Relaxed surfaces of Bi14Te7O26 (Fmm2)

Miller indices refer to the conventional cell with roughly a = 35.8 Å, b = 16.6 Å, c = 5.5 Å. A slab's termination, or an adsorbate's site, needn't be the most stable one. Unless it was free, the lattice is the bulk crystal's, which may come from another functional.

A (100) slab (14 Bi, 26 O and 7 Te atoms), relaxed in r2SCAN+rVV10:
47
Lattice="5.5569 0 0 -2.7785 8.3198 0 0 0 30.6423" pbc="T T F"
O 4.15 1.669 7.349
O 1.372 6.651 7.349
Bi 0.006 0 7.915
Te 2.775 2.783 7.938
Te -0.004 5.537 7.938
O 1.682 1.573 8.858
O -1.096 6.747 8.858
O 3.627 3.546 9.404
O 0.848 4.774 9.404
O 4.968 0 9.843
Bi 2.9 0 10.855
Bi 0.002 2.761 10.865
Bi 2.781 5.559 10.865
O 4.101 1.426 12.076
O 1.484 4.146 12.06
O -1.295 4.174 12.06
O 1.322 6.894 12.076
O 1.363 1.41 12.177
O -1.415 6.91 12.177
Bi 0.08 0 13.368
Bi 2.766 2.771 13.356
Bi -0.012 5.549 13.356
Te 2.715 0 15.321
Te 0.017 2.758 15.321
Te 2.795 5.561 15.321
Bi 0.08 0 17.275
Bi 2.766 2.771 17.286
Bi -0.012 5.549 17.286
O 1.363 1.41 18.465
O -1.415 6.91 18.465
O 4.101 1.426 18.567
O 1.484 4.146 18.582
O -1.295 4.174 18.582
O 1.322 6.894 18.567
Bi 2.9 0 19.787
Bi 0.002 2.761 19.777
Bi 2.781 5.559 19.777
O 4.968 0 20.799
O 3.627 3.546 21.238
O 0.848 4.774 21.238
O 1.682 1.573 21.785
O -1.096 6.747 21.785
Bi 0.006 0 22.727
Te 2.775 2.783 22.704
Te -0.004 5.537 22.704
O 4.15 1.669 23.293
O 1.372 6.651 23.293
